Relaxed structures: amorphous SiO2/HfO2 with an oxide layer of 75% Gd and 25% Nd

Each slab has the added oxide between SiO2 below and HfO2 above. Learned potentials melted, quenched and relaxed it. DFT then relaxed only its middle, for up to 12 steps.

A slab (Gd6Hf24Nd2O108Si24), relaxed in r2SCAN:
164
Lattice="10.5 0 0 0 10.5 0 0 0 29" pbc="T T F"
O 0.076 7.246 5.05
O 2.615 6.814 5.226
O 3.907 4.44 5.631
O 7.717 6.801 5.579
O 5.443 2.107 5.717
O 1.752 9.341 5.692
O 6.523 4.466 5.768
Si 1.427 7.761 5.802
O 3.986 0.092 5.876
O 5.176 6.732 5.868
Si 9.23 7.217 5.979
Si 3.738 6.014 6.059
O 6.92 10.473 6.062
Si 5.208 3.607 6.194
O 9.103 8.836 6.165
Si 6.545 5.991 6.335
Si 5.449 0.635 6.396
Si 2.524 10.424 6.624
O 1.488 1.186 6.85
Si 8.323 10.082 6.833
O 9.348 0.839 7.035
O 9.539 5.99 7.023
O 10.342 3.313 7.064
O 1.266 7.563 7.418
Si 0.108 1.765 7.544
O 3.376 6.123 7.644
O 5.057 3.62 7.81
Si 10.142 4.735 7.844
O 5.37 0.556 8.015
O 6.45 5.825 7.986
O 2.964 9.984 8.143
O 7.96 9.428 8.259
Si 2.001 6.512 8.415
O 1.083 5.178 8.455
Si 5.653 4.68 8.873
Si 4.172 0.146 9.021
O 0.161 1.723 9.111
O 9.347 4.827 9.254
O 8.927 7.471 9.625
O 6.754 3.862 9.786
O 4.393 4.925 9.841
Si 8.335 8.996 9.785
O 3.266 1.284 9.909
O 2.558 6.868 9.909
O 4.815 9.776 10.2
O 9.255 10.242 10.324
Si 9.321 6.066 10.358
Si 9.929 1.222 10.456
O 5.186 7.122 10.572
Si 3.836 6.183 10.707
O 8.839 2.385 10.82
O 7.211 8.76 10.942
Si 7.817 3.681 11.001
Si 2.385 1.212 11.336
O 8.327 5.23 11.33
O 0.073 6.585 11.29
O 0.731 1.088 11.399
Si 6.09 7.835 11.681
Si 4.414 10.05 11.761
O 2.813 10.193 11.884
O 3.687 5.748 12.236
O 5.04 0.912 12.349
O 2.71 2.353 12.411
O 7.123 3.349 12.424
O 5.114 8.831 12.566
Si 10.476 7.092 12.848
O 6.656 6.915 12.89
O 9.555 8.437 13.085
Nd 5.5 4.78 13.244
O 10.248 2.991 13.518
O 9.867 5.794 13.587
O 1.258 7.541 13.779
O 6.938 0.334 13.941
Si 5.434 0.968 13.935
Gd 8.183 2.223 14.158
Si 10.198 4.407 14.329
Gd 1.801 2.254 14.368
O 5.572 2.547 14.377
Nd 7.414 8.647 14.414
Hf 0.22 9.267 14.707
O 1.642 0.111 14.818
O 4.506 0.184 14.969
O 1.193 4.484 14.996
O 9.323 0.266 15.073
O 8.956 4.227 15.335
O 5.583 5.057 15.498
Gd 1.901 6.447 15.747
O 9.204 8.175 15.757
O 7.61 2.201 16.325
O 3.162 2.562 16.3
O 1.205 8.449 16.3
Gd 3.138 9.748 16.399
O 3.76 7.276 16.517
O 6.403 8.144 16.51
O 0.194 2.25 16.648
Gd 5.49 3.03 16.566
Hf 9.133 0.993 16.987
Hf 5.454 6.351 17.045
Gd 9.379 4.151 17.523
O 0.28 6.153 17.504
Hf 9.908 7.99 17.581
Hf 1.891 2.422 17.781
O 10.179 9.957 17.837
O 4.577 4.683 17.938
O 7.449 5.328 17.86
O 4.704 10.102 18.049
O 7.63 0.098 18.097
O 1.972 0.445 18.086
Hf 6.425 9.021 18.355
O 0.994 4.029 18.578
O 8.936 2.284 18.735
O 8.287 7.928 18.799
O 5.811 7.197 18.962
O 3.316 2.416 19.322
O 0.799 7.943 19.278
O 5.862 2.216 19.431
Hf 0.914 5.813 19.581
Hf 7.553 6.186 19.638
Hf 0.826 9.927 19.573
Hf 4.329 0.692 19.708
Hf 7.717 1.204 19.805
Hf 4.42 4.055 19.769
O 9.503 5.347 20.017
O 2.712 5.08 20.241
O 6.148 10.19 20.223
O 6.168 4.864 20.32
O 2.704 10.149 20.333
O 9.531 10.455 20.308
O 0.86 1.076 21.898
O 4.351 1.076 21.897
O 7.857 1.071 21.895
O 0.864 6.323 21.879
O 4.347 6.324 21.88
O 7.857 6.317 21.877
O 0.859 3.794 22.09
O 4.359 3.795 22.091
O 7.858 3.789 22.081
O 0.862 9.048 22.081
O 4.357 9.048 22.081
O 7.859 9.044 22.074
Hf 2.608 4.911 22.369
Hf 6.109 4.905 22.364
Hf 9.609 4.905 22.364
Hf 2.609 10.167 22.378
Hf 6.109 10.161 22.373
Hf 9.61 10.161 22.373
Hf 0.858 2.324 23.485
Hf 4.358 2.325 23.484
Hf 7.859 2.322 23.481
Hf 0.861 7.571 23.465
Hf 4.357 7.573 23.466
Hf 7.859 7.57 23.46
O 2.607 6.278 23.844
O 6.107 6.277 23.831
O 9.61 6.274 23.832
O 2.608 1.029 23.86
O 6.109 1.026 23.851
O 9.608 1.024 23.853
O 2.609 3.473 23.904
O 6.112 3.471 23.903
O 9.605 3.469 23.902
O 2.609 8.721 23.897
O 6.111 8.717 23.892
O 9.607 8.714 23.89

A slab (Gd6Hf24Nd2O108Si24), relaxed in r2SCAN:
164
Lattice="10.5 0 0 0 10.5 0 0 0 29" pbc="T T F"
O 3.533 9.895 5.047
O 1.272 0.677 5.136
O 3.287 2.171 5.103
O 3.229 7.18 5.396
O 9.991 2.781 5.49
Si 2.821 0.724 5.65
O 2.45 4.68 5.613
O 9.232 0.253 5.839
O 5.011 3.895 5.79
Si 0.002 1.269 5.897
O 7.404 2.807 5.946
Si 3.462 3.5 6.009
Si 3.416 8.642 6.077
Si 2.376 6.126 6.308
Si 8.826 3.444 6.417
O 8.62 5.064 6.516
O 0.836 6.633 6.47
Si 6.089 3.212 6.794
O 1.993 8.897 6.873
O 4.726 8.61 7.01
O 7.237 9.408 6.964
Si 8.752 9.887 7.138
O 6.768 6.92 7.21
O 3.221 0.674 7.256
O 9.786 8.64 7.311
Si 0.744 7.982 7.4
O 0.48 1.343 7.456
O 5.498 1.942 7.616
O 3.233 3.182 7.609
Si 7.53 5.58 7.632
Si 6.188 8.374 7.628
O 6.457 4.384 7.845
O 3.021 6.167 7.822
O 9.069 2.975 7.959
Si 3.953 1.817 8.158
O 8.807 0.345 8.457
Si 9.789 1.639 8.517
O 1.142 7.618 8.959
O 7.985 6.057 9.149
Si 2.696 6.982 9.172
O 6.409 8.319 9.24
O 3.568 8.244 9.548
O 3.862 1.389 9.709
O 10.358 1.797 9.988
Si 7.545 7.402 10.041
Gd 2.632 10.032 10.155
O 2.774 5.823 10.257
O 8.854 8.251 10.342
O 0.649 10.156 11.3
Si 10.331 1.043 11.424
O 6.883 7.009 11.494
Si 2.621 5.797 11.849
O 8.845 0.748 11.996
O 1.927 4.345 12.013
Gd 10.21 8.091 11.988
O 3.481 9.985 12.091
Nd 4.872 1.36 12.201
O 1.697 7.044 12.332
O 0.458 2.161 12.376
O 5.162 3.503 12.489
O 4.016 5.938 12.656
Si 1.512 3.18 13.004
Si 7.25 6.9 13.09
O 2.805 2.204 13.31
O 8.863 6.789 13.299
O 6.693 0.627 13.413
Si 4.997 4.788 13.392
Si 8.25 1.084 13.487
O 6.443 5.572 13.646
O 8.418 2.672 13.85
Nd 2.691 8.704 13.902
O 6.608 8.039 14.094
O 0.262 8.579 14.078
O 1.021 3.839 14.359
O 8.987 0.229 14.638
O 4.284 0.656 14.622
O 1.667 0.172 14.673
Si 2.821 1.298 14.689
O 4.441 4.733 14.901
Gd 6.045 9.884 15.242
Si 8.702 3.102 15.407
Gd 10.14 6.662 15.413
O 4.271 8.427 15.574
O 8.693 4.709 15.705
Gd 5.4 6.537 15.69
Hf 10.463 9.822 15.691
O 2.423 2.279 15.924
O 10.176 2.512 15.883
Si 1.085 3.402 16.005
O 8.951 8.439 16.082
O 1.346 8.264 16.213
O 7.543 2.293 16.273
O 1.301 5.021 16.398
O 6.799 6.926 17.483
O 6.739 10.09 17.481
O 4.218 6.307 17.609
O 1.33 10.467 17.556
O 9.31 10.325 17.716
O 1.28 3.095 17.762
O 9.553 6.756 17.815
Hf 2.492 8.682 17.821
O 3.891 10.341 17.789
O 3.869 3.231 17.915
Gd 8.125 5.061 17.922
Hf 7.985 1.374 18.001
Hf 8.11 8.46 17.978
O 9.031 3.096 18.14
Hf 2.608 4.987 18.064
Hf 2.641 1.525 18.154
O 1.886 6.814 18.282
O 6.348 1.604 19.114
O 6.326 4.843 19.15
Hf 5.319 6.723 19.234
Hf 5.298 10.132 19.233
Hf 0.011 3.235 19.43
Hf 5.144 3.264 19.416
Hf 0.24 6.76 19.434
O 6.482 8.475 19.43
Hf 0.065 10.334 19.368
O 1.228 8.714 19.461
O 1.229 1.494 19.646
O 1.21 4.883 19.552
O 3.974 8.434 19.581
O 9.2 8.513 19.74
O 9.11 1.337 19.842
O 3.904 1.447 19.815
O 3.894 5.009 19.84
O 9.261 5.042 19.862
O 5.065 3.221 21.444
O 5.066 6.722 21.44
O 5.064 10.223 21.443
O 10.318 3.215 21.46
O 10.317 6.718 21.46
O 10.316 10.214 21.457
O 2.54 3.221 21.642
O 7.791 3.224 21.648
O 2.537 6.721 21.637
O 7.793 6.725 21.649
O 2.537 10.218 21.638
O 7.789 10.227 21.65
Hf 3.657 1.47 21.924
Hf 8.908 1.474 21.944
Hf 3.656 4.973 21.924
Hf 8.908 4.973 21.944
Hf 3.655 8.47 21.922
Hf 8.907 8.476 21.943
Hf 1.077 3.217 23.039
Hf 6.318 3.224 23.031
Hf 1.075 6.718 23.039
Hf 6.318 6.725 23.029
Hf 1.075 10.216 23.037
Hf 6.316 10.226 23.032
O 5.026 1.477 23.4
O 10.285 1.467 23.413
O 5.025 4.978 23.398
O 10.28 4.966 23.417
O 5.025 8.475 23.396
O 10.28 8.474 23.416
O 2.227 1.467 23.456
O 7.468 1.477 23.466
O 2.223 4.972 23.456
O 7.465 4.975 23.461
O 2.224 8.465 23.456
O 7.465 8.477 23.462

A slab (Gd6Hf24Nd2O108Si24), relaxed in r2SCAN:
164
Lattice="10.5 0 0 0 10.5 0 0 0 29" pbc="T T F"
O 6.418 1.572 5.129
O 4.098 6.416 5.13
O 6.151 4.342 5.155
O 1.29 6.825 5.175
O 8.534 3.008 5.302
O 9.166 7.465 5.275
O 7.341 9.453 5.436
O 0.769 2.7 5.701
Si 6.956 3.012 5.699
O 6.619 6.899 5.706
O 4.811 10.078 5.694
O 10.021 4.987 5.764
Si 5.498 5.743 5.763
Si 6.309 0.128 5.888
Si 10.364 6.546 5.905
Si 2.75 7.057 5.869
Si 7.791 7.989 5.989
Si 9.867 3.431 6.11
O 2.774 8.665 6.1
O 2.642 0.963 6.159
Si 3.431 10.082 6.523
Si 2.055 2.389 6.657
O 3.116 3.634 6.678
O 6.863 2.955 7.332
O 5.06 5.32 7.269
O 2.64 6.227 7.263
O 6.517 0.387 7.474
O 10.346 6.828 7.516
Si 3.524 4.917 7.622
O 8.091 8.083 7.597
O 9.66 3.035 7.684
O 3.594 10.123 8.129
O 1.585 2.335 8.216
Si 6.589 1.735 8.359
Si 9.029 7.041 8.436
O 8.13 5.674 8.61
Si 0.102 2.479 8.902
O 5.084 1.896 9.015
O 3.527 4.582 9.195
O 10.053 0.989 9.358
Si 2.915 9.641 9.535
O 7.582 1.806 9.649
O 1.475 8.928 9.589
O 5.826 5.369 9.819
O 9.596 7.787 9.755
Si 7.323 5.882 10.068
O 2.911 0.607 10.247
O 0.024 3.342 10.246
O 8.165 9.836 10.187
Si 8.758 0.83 10.308
Si 4.186 1.615 10.334
O 1.009 6.264 10.305
O 3.938 8.54 10.33
O 7.276 7.499 10.519
Si 4.57 4.656 10.587
Si 0.768 7.798 10.6
O 3.792 3.089 10.975
Si 8.627 8.467 11.062
O 8.125 5.241 11.282
O 3.572 5.811 11.328
O 5.08 0.956 11.508
Nd 1.43 4.468 11.543
Si 3.533 7.422 11.566
Gd 5.895 9.312 11.641
O 10.209 8.47 11.757
O 8.833 1.24 11.885
O 2.034 7.896 11.932
O 5.569 4.249 11.975
Gd 7.917 3.297 12.174
O 7.897 8.922 12.48
O 4.718 7.675 12.63
O 2.368 2.481 12.996
Hf 4.649 2.609 13.067
O 6.526 2.139 13.348
O 0.33 5.531 13.271
O 5.89 9.846 13.763
Gd 7.785 0.272 13.94
Gd 0.78 8.497 13.861
O 1.933 10.342 13.9
Nd 6.026 5.737 13.975
Si 2.312 1.396 14.191
O 8.117 4.34 14.199
O 4.447 4.064 14.428
O 3.942 1.285 14.56
Hf 9.699 5.478 14.794
O 2.63 7.867 14.823
Gd 4.171 9.528 14.936
O 9.27 9.422 14.961
O 7.908 6.91 15.188
O 1.487 1.901 15.48
O 4.946 7.07 15.616
O 10.332 7.247 15.637
O 7.267 1.553 15.844
Si 8.918 8.088 15.819
O 10.063 3.985 16
O 2.762 5.492 16.013
Si 3.303 6.991 16.013
O 6.249 4.51 16.148
Hf 7.997 3.427 16.491
Hf 4.16 4.08 16.512
O 4.973 9.888 16.983
Hf 0.802 2.658 17.102
Hf 6.016 1.08 17.317
Gd 6.528 6.487 17.33
O 8.356 8.375 17.305
O 4.387 2.204 17.448
O 3.187 7.89 17.374
O 9.386 2.139 17.54
O 8.405 5.237 17.641
O 2.418 3.673 17.771
O 4.596 5.411 17.92
O 6.99 2.776 18.165
O 1.421 1.374 18.478
O 7.021 0.281 18.814
O 1.004 5.654 18.81
Hf 4.32 8.839 18.77
O 6.19 8.162 18.876
Hf 3.117 1.97 19.158
Hf 2.96 5.447 19.212
Hf 9.638 5.491 19.191
Hf 8.414 1.85 19.285
Hf 8.041 9.008 19.268
O 4.053 0.199 19.591
O 9.277 0.076 19.764
O 9.383 3.611 19.802
O 3.829 7.171 19.798
O 9.123 7.315 19.751
O 3.812 3.728 19.856
O 2.717 1.946 21.394
O 7.966 1.946 21.397
O 2.717 5.448 21.394
O 7.966 5.447 21.396
O 2.717 8.946 21.394
O 7.967 8.945 21.396
O 5.246 1.946 21.592
O 10.494 1.944 21.596
O 5.246 5.445 21.591
O 10.495 5.443 21.595
O 5.245 8.946 21.591
O 10.495 8.944 21.593
Hf 4.134 0.197 21.878
Hf 9.384 0.192 21.881
Hf 4.133 3.696 21.877
Hf 9.382 3.693 21.882
Hf 4.133 7.195 21.877
Hf 9.382 7.193 21.882
Hf 1.47 1.943 22.981
Hf 6.719 1.944 22.982
Hf 1.47 5.442 22.981
Hf 6.72 5.444 22.982
Hf 1.471 8.942 22.98
Hf 6.718 8.945 22.981
O 2.765 3.695 23.349
O 0.325 0.192 23.407
O 2.767 0.195 23.351
O 5.574 0.196 23.403
O 8.016 0.194 23.354
O 0.325 3.693 23.409
O 5.574 3.696 23.405
O 8.015 3.696 23.355
O 0.326 7.193 23.406
O 2.767 7.196 23.352
O 5.575 7.196 23.403
O 8.016 7.196 23.356

A slab (Gd6Hf24Nd2O108Si24), relaxed in r2SCAN:
164
Lattice="10.5 0 0 0 10.5 0 0 0 29" pbc="T T F"
O 2.559 4.74 5.09
O 4.433 6.752 5.104
O 5.259 4.156 5.16
O 10.474 4.151 5.427
Si 4.066 5.213 5.537
O 2.59 8.597 5.536
O 5.955 1.586 5.644
O 5.133 9.379 5.599
O 7.864 3.404 5.837
O 10.284 9.016 5.815
Si 4.122 8.143 5.943
Si 6.244 3.152 6.024
Si 1.242 4.993 6.041
O 0.971 6.608 6.073
O 7.634 10.082 6.101
Si 1.165 8.214 6.244
Si 6.064 0.06 6.258
Si 9.262 3.897 6.502
Si 8.955 9.348 6.74
O 3.843 5.244 7.137
O 9.126 5.378 7.144
O 8.441 7.936 7.314
O 4.256 7.725 7.541
O 5.896 3.523 7.57
O 1.379 4.453 7.593
O 9.848 2.943 7.716
O 5.434 0.229 7.758
O 1.408 8.662 7.777
O 6.817 6.023 7.917
Si 8.358 6.497 7.994
O 9.446 10.3 7.954
Si 3.867 6.323 8.331
Si 6.134 4.733 8.631
Si 0.545 3.571 8.69
O 2.455 6.482 9.024
Si 1.803 7.968 9.178
Si 5.753 0.793 9.264
O 7.38 0.976 9.391
O 1.19 2.321 9.448
O 4.901 5.598 9.363
Si 8.722 10.455 9.452
O 8.757 6.451 9.562
O 4.909 2.099 9.78
O 0.185 4.726 9.796
O 7.007 4.159 9.855
O 2.966 8.764 9.902
O 0.476 7.589 9.988
O 8.045 9.136 10.079
O 5.097 10.109 10.222
Si 10.183 6.2 10.314
O 9.966 0.529 10.356
Si 0.909 1.29 10.69
O 2.263 0.383 10.825
Si 3.568 9.893 10.941
Nd 6.391 8.126 11.175
Si 4.356 2.588 11.282
O 3.059 3.517 11.338
Si 6.899 4.272 11.483
O 10.263 6.089 11.904
O 5.569 3.483 11.958
O 6.978 5.846 11.957
O 0.641 1.978 12.103
O 4.285 1.276 12.243
O 8.149 3.58 12.249
O 4.036 8.974 12.185
Gd 1.942 4.842 12.622
O 7.141 8.9 13.072
Gd 9.476 2.123 13.383
Gd 8.765 5.512 13.394
O 3.779 5.988 13.501
O 0.025 4.143 13.61
Nd 3.403 8.059 14.203
O 1.185 7.725 14.271
Gd 4.902 1.596 14.357
O 9.032 7.671 14.433
Si 8.056 9.021 14.364
O 8.988 10.349 14.476
O 2.199 4.342 14.802
O 6.016 3.462 14.981
O 8.631 3.964 15.136
O 4.679 9.897 15.068
Si 10.479 7.504 15.266
O 0.056 2.038 15.37
Gd 4.24 4.905 15.382
Hf 0.468 3.992 15.594
O 7.088 8.879 15.719
O 3.512 2.258 15.841
Si 7.229 4.008 15.932
O 6.515 0.971 15.97
O 10.342 6.016 15.95
Si 5.921 9.957 16.082
O 6.714 5.573 16.162
O 3.706 6.898 16.295
Gd 10.07 0.263 16.467
O 10.397 8.447 16.586
O 7.444 3.173 17.339
O 1.476 3.483 17.393
Hf 2.812 1.987 17.626
O 5.447 10.004 17.646
O 1.538 0.396 17.701
O 8.432 0.307 17.927
O 4.804 5.028 17.9
O 8.583 5.389 17.98
Hf 6.664 1.421 18.105
Hf 6.717 6.344 18.069
Hf 10.041 6.793 18.125
O 4.803 2.131 18.222
O 1.434 6.025 18.156
Hf 3.399 6.647 18.236
O 8.062 7.84 18.468
O 5.256 7.558 18.827
O 2.909 8.454 18.962
O 10.434 8.427 19.234
O 10.155 3.104 19.337
O 2.915 3.025 19.448
Hf 8.439 3.988 19.447
Hf 1.292 4.28 19.362
Hf 4.766 9.396 19.449
Hf 1.436 9.808 19.431
Hf 4.85 3.799 19.497
Hf 8.616 9.531 19.456
O 6.785 2.751 19.7
O 6.671 5.356 19.83
O 6.649 10.449 19.847
O 3.254 0.236 19.91
O 3.262 5.461 19.945
O 10.139 5.614 19.928
O 10.192 0.258 19.975
O 1.434 4.282 21.545
O 4.936 4.283 21.545
O 8.437 4.282 21.544
O 1.436 9.531 21.546
O 4.934 9.532 21.546
O 8.438 9.532 21.547
O 1.436 1.557 21.738
O 4.936 1.558 21.741
O 8.433 1.558 21.738
O 1.435 6.809 21.737
O 4.936 6.809 21.74
O 8.435 6.808 21.738
Hf 3.185 0.442 22.029
Hf 6.684 0.443 22.03
Hf 10.184 0.443 22.028
Hf 3.185 5.694 22.027
Hf 6.685 5.694 22.028
Hf 10.184 5.693 22.027
Hf 1.436 3.029 23.128
Hf 4.936 3.029 23.128
Hf 8.435 3.03 23.128
Hf 1.436 8.278 23.129
Hf 4.936 8.279 23.13
Hf 8.437 8.279 23.13
O 3.184 4.323 23.501
O 6.687 4.322 23.501
O 10.184 4.323 23.501
O 3.185 9.573 23.505
O 6.685 9.572 23.503
O 10.186 9.573 23.504
O 3.185 1.882 23.554
O 6.685 1.881 23.556
O 10.185 1.882 23.551
O 3.184 7.131 23.553
O 6.686 7.13 23.555
O 10.186 7.131 23.553

A slab (Gd6Hf24Nd2O108Si24), relaxed in r2SCAN:
164
Lattice="10.5 0 0 0 10.5 0 0 0 29" pbc="T T F"
O 8.712 0.802 5.1
O 0.924 1.578 5.215
O 3.571 0.845 5.267
O 9.361 3.34 5.342
O 3.072 6.178 5.256
O 2.744 3.464 5.356
O 8.337 8.736 5.542
O 6.132 10.405 5.498
Si 9.87 1.815 5.68
O 0.664 5.128 5.663
O 4.128 8.732 5.726
Si 2.43 1.911 5.784
O 8.807 6.131 5.752
Si 7.721 10.218 5.844
Si 2.249 4.91 5.904
Si 4.583 10.281 6.025
Si 9.651 4.77 6.086
Si 3.612 7.319 6.312
Si 8.448 7.494 6.582
O 4.711 6.505 7.19
O 9.931 1.533 7.283
O 7.008 7.413 7.276
O 2.352 7.602 7.322
O 2.51 1.845 7.411
O 2.392 4.998 7.529
O 7.852 10.403 7.456
O 4.439 0.126 7.628
O 9.295 4.494 7.658
O 9.434 7.773 7.86
O 7.606 2.42 7.952
O 6.715 4.896 8.04
Si 8.604 1.15 8.137
Si 6.062 6.389 8.051
Si 3.667 1.329 8.43
Si 7.96 3.932 8.411
Si 2.115 6.365 8.361
O 4.771 2.489 8.806
O 0.608 6.12 8.954
Si 9.979 7.282 9.317
O 8.964 0.779 9.624
O 5.726 6.782 9.592
O 2.995 6.908 9.606
O 2.969 0.799 9.784
O 8.501 3.784 9.951
O 4.04 4.753 10.03
Si 4.791 3.346 10.218
O 0.427 8.32 10.18
Si 4.311 6.318 10.286
O 8.858 6.734 10.339
O 1.432 2.833 10.637
O 6.171 3.827 10.87
Si 2.516 1.749 11.041
Si 8.576 0.529 11.187
Gd 0.023 4.383 11.251
O 7.718 9.666 11.35
O 4.011 2.526 11.396
Si 7.648 3.394 11.36
O 7.58 1.797 11.573
Si 0.948 7.845 11.656
O 4.488 6.876 11.77
O 1.072 6.241 11.936
O 9.917 0.621 12.015
Nd 7.589 7.687 12.066
O 2.376 8.529 12.058
O 8.448 4.272 12.412
O 2.404 1.018 12.465
O 10.199 8.294 12.648
Si 3.682 7.887 12.811
O 0.595 3.685 13.26
O 4.861 8.839 13.39
Gd 0.443 1.453 13.676
Gd 4.13 1.81 13.783
O 6.128 3.121 14.131
O 3.185 6.987 14.063
Gd 1.567 5.453 14.195
O 5.758 5.899 14.345
Si 9.956 8.327 14.268
O 8.314 8.491 14.349
O 8.996 1.322 14.843
O 3.852 3.936 14.946
Si 5.457 4.412 14.863
O 2.255 1.712 14.983
O 0.192 7.068 14.96
O 10.442 9.645 15.089
Gd 4.994 7.717 15.368
Gd 8.097 3.082 15.644
Hf 8.321 10.192 15.843
O 3.219 9.131 15.969
O 4.502 1.213 16.05
O 1.395 4.425 16.108
O 6.19 4.388 16.363
Hf 2.641 2.895 16.491
O 6.564 9.025 16.461
O 7.213 1.317 16.617
Si 3.548 0.02 16.661
Nd 0.978 8.52 17.096
O 2.329 0.671 17.506
O 9.377 3.763 17.491
O 9.336 9.896 17.507
O 2.257 6.565 17.559
O 10.096 6.744 17.849
O 4.233 3.243 17.872
O 5.062 6.867 17.857
Hf 5.742 1.543 17.998
Hf 0.835 5.086 17.982
O 4.522 10.211 17.994
O 1.589 3.173 18.188
Hf 5.846 4.89 18.322
Hf 5.984 8.739 18.417
O 6.8 3.057 18.785
O 6.844 0.117 18.966
O 7.557 5.451 19.071
O 2.249 8.673 19.151
Hf 8.727 3.433 19.311
Hf 3.299 6.877 19.305
O 7.633 8.265 19.283
Hf 8.764 10.185 19.436
Hf 9.002 6.837 19.484
Hf 3.048 0.006 19.595
Hf 3.007 3.227 19.617
O 2.141 5.176 19.628
O 9.425 1.572 19.768
O 4.58 1.556 19.852
O 4.653 5.049 19.899
O 10.001 4.984 19.89
O 4.692 8.484 19.969
O 10.006 8.621 19.983
O 2.013 1.537 20.104
O 3.5 3.296 21.581
O 8.755 3.314 21.581
O 3.506 6.785 21.587
O 8.758 6.813 21.58
O 3.499 10.308 21.59
O 8.752 10.303 21.589
O 0.777 3.307 21.783
O 6.029 3.305 21.769
O 0.785 6.808 21.78
O 6.031 6.801 21.77
O 0.778 10.304 21.795
O 6.024 10.306 21.785
Hf 4.908 1.556 22.071
Hf 10.165 1.557 22.073
Hf 4.909 5.051 22.065
Hf 10.165 5.06 22.067
Hf 4.917 8.551 22.069
Hf 10.165 8.555 22.078
Hf 2.249 3.303 23.17
Hf 7.493 3.309 23.161
Hf 2.248 6.799 23.172
Hf 7.499 6.805 23.162
Hf 2.25 10.303 23.179
Hf 7.496 10.307 23.169
O 3.539 1.556 23.547
O 8.785 1.563 23.535
O 3.538 5.043 23.541
O 8.786 5.064 23.532
O 3.541 8.547 23.535
O 8.788 8.556 23.545
O 1.098 1.558 23.604
O 6.346 1.562 23.594
O 1.095 5.057 23.599
O 6.344 5.056 23.591
O 1.1 8.549 23.609
O 6.349 8.553 23.593

A slab (Gd6Hf24Nd2O108Si24), relaxed in r2SCAN:
164
Lattice="10.5 0 0 0 10.5 0 0 0 29" pbc="T T F"
O 4.519 5.859 5.177
O 6.736 7.377 5.316
O 4.384 8.617 5.279
O 4.951 3.143 5.511
O 5.227 0.574 5.713
O 8.844 5.83 5.654
Si 5.155 7.275 5.7
O 8.979 3.137 5.853
O 2.621 10.382 5.966
O 0.638 4.596 6.11
Si 4.517 4.554 6.168
Si 4.161 9.939 6.185
Si 8.043 7.101 6.251
O 9.036 8.365 6.313
O 8.569 0.456 6.359
O 1.422 2.11 6.421
Si 9.541 4.578 6.37
Si 5.426 1.963 6.528
Si 8.461 1.982 6.875
O 3.075 4.313 6.861
Si 1.598 0.597 7.001
Si 1.624 3.633 6.975
O 6.899 2.22 7.094
Si 9.264 9.726 7.149
O 0.322 10.137 7.194
O 5.689 4.797 7.275
O 5.017 7.252 7.326
O 7.51 6.721 7.748
O 4.37 9.854 7.824
O 4.508 1.939 7.882
O 9.303 4.631 8.003
Si 6.006 6.187 8.047
O 9.339 2.092 8.256
O 2.257 0.732 8.48
O 1.1 3.578 8.528
O 8.564 9.489 8.617
Si 3.866 0.668 8.666
Si 10.008 3.449 8.888
O 5.578 6.027 9.596
O 4.47 0.702 10.127
Si 8.484 9.241 10.216
O 9.825 3.551 10.462
O 8.015 7.744 10.63
O 4.172 7.901 10.83
O 7.427 10.283 10.862
Si 4.913 6.454 11.005
O 9.893 9.509 10.953
O 1.845 8.934 11.247
O 8.149 5.259 11.479
Si 4.445 1.171 11.655
Si 9.645 4.626 11.69
O 3.935 5.302 11.668
O 3.632 2.555 11.816
O 0.311 5.694 11.82
Si 7.68 6.771 11.893
Si 3.342 8.855 11.856
O 6.073 6.643 12.092
Si 0.515 9.429 12.086
O 5.956 1.328 12.302
O 3.725 10.385 12.336
Si 6.987 10.48 12.416
Si 3.834 3.964 12.681
O 0.832 0.339 12.835
O 9.517 3.688 13.014
O 6.153 9.289 13.023
O 8.23 0.465 13.344
Gd 1.698 6.402 13.321
O 8.272 7.153 13.317
O 3.277 8.091 13.277
O 2.401 4.208 13.411
O 0.385 8.385 13.355
O 5.138 3.684 13.591
Gd 0.853 2.411 13.665
Nd 7.398 3.065 13.807
Gd 5.225 8.245 14.673
Gd 1.816 9.899 14.786
O 2.41 1.467 14.852
O 5.553 6.172 15.013
O 9.734 1.96 15.134
Gd 9.094 7.653 15.168
O 6.848 1.453 15.334
Hf 8.552 0.457 15.414
O 0.388 6.268 15.368
O 2.879 6.979 15.536
O 3.881 9.783 15.608
Nd 4.586 1.578 15.681
O 7.316 9.082 15.807
O 10.218 9.502 15.807
O 6.715 4.044 15.946
Si 5.302 4.913 15.905
O 3.941 3.993 16.003
Si 1.623 6.543 16.375
O 1.705 5.295 17.471
O 1.402 7.748 17.53
O 5.417 0.083 17.62
O 8.686 0.087 17.585
O 5.294 5.262 17.594
O 1.619 10.446 17.605
O 8.825 5.207 17.691
O 5.409 7.916 17.672
O 8.816 7.945 17.706
O 5.179 2.69 17.842
O 8.789 2.746 17.828
O 1.725 2.808 17.833
Gd 3.561 9.268 17.779
Hf 6.989 9.243 17.892
Hf 10.413 9.378 17.941
Hf 3.476 3.946 18.049
Hf 7.121 3.986 18.006
Hf 10.455 3.948 18.139
Hf 1.755 1.306 19.24
Hf 5.284 6.642 19.21
Hf 8.762 6.615 19.227
Hf 5.283 1.296 19.297
Hf 8.691 1.337 19.298
O 3.474 5.476 19.349
Hf 1.746 6.643 19.333
O 3.501 0.291 19.403
O 7.001 5.468 19.411
O 7.038 0.164 19.505
O 10.437 0.248 19.461
O 0.069 5.446 19.49
O 7.003 2.73 19.698
O 3.473 2.761 19.743
O 10.482 2.759 19.747
O 3.438 7.927 19.661
O 0.044 8.02 19.676
O 7.035 7.97 19.656
O 1.753 1.582 21.377
O 5.245 1.58 21.378
O 8.74 1.58 21.379
O 1.749 6.838 21.352
O 5.243 6.834 21.356
O 8.741 6.835 21.353
O 1.749 4.109 21.562
O 5.245 4.107 21.572
O 8.746 4.106 21.568
O 1.752 9.365 21.55
O 5.254 9.363 21.553
O 8.749 9.364 21.551
Hf 0 8.249 21.831
Hf 3.501 8.246 21.832
Hf 7 8.245 21.835
Hf 3.497 2.991 21.864
Hf 6.995 2.992 21.865
Hf 10.498 2.994 21.86
Hf 1.749 5.587 22.941
Hf 5.245 5.587 22.948
Hf 8.747 5.586 22.943
Hf 1.753 0.325 22.954
Hf 5.252 0.325 22.957
Hf 8.75 0.324 22.956
O -0.001 1.62 23.329
O 3.499 1.619 23.339
O 6.994 1.621 23.34
O 3.495 6.878 23.309
O 6.994 6.879 23.311
O 10.496 6.879 23.302
O -0.001 4.439 23.377
O 3.494 4.436 23.384
O 6.997 4.439 23.383
O 0.001 9.676 23.368
O 3.503 9.675 23.368
O 7.004 9.676 23.374
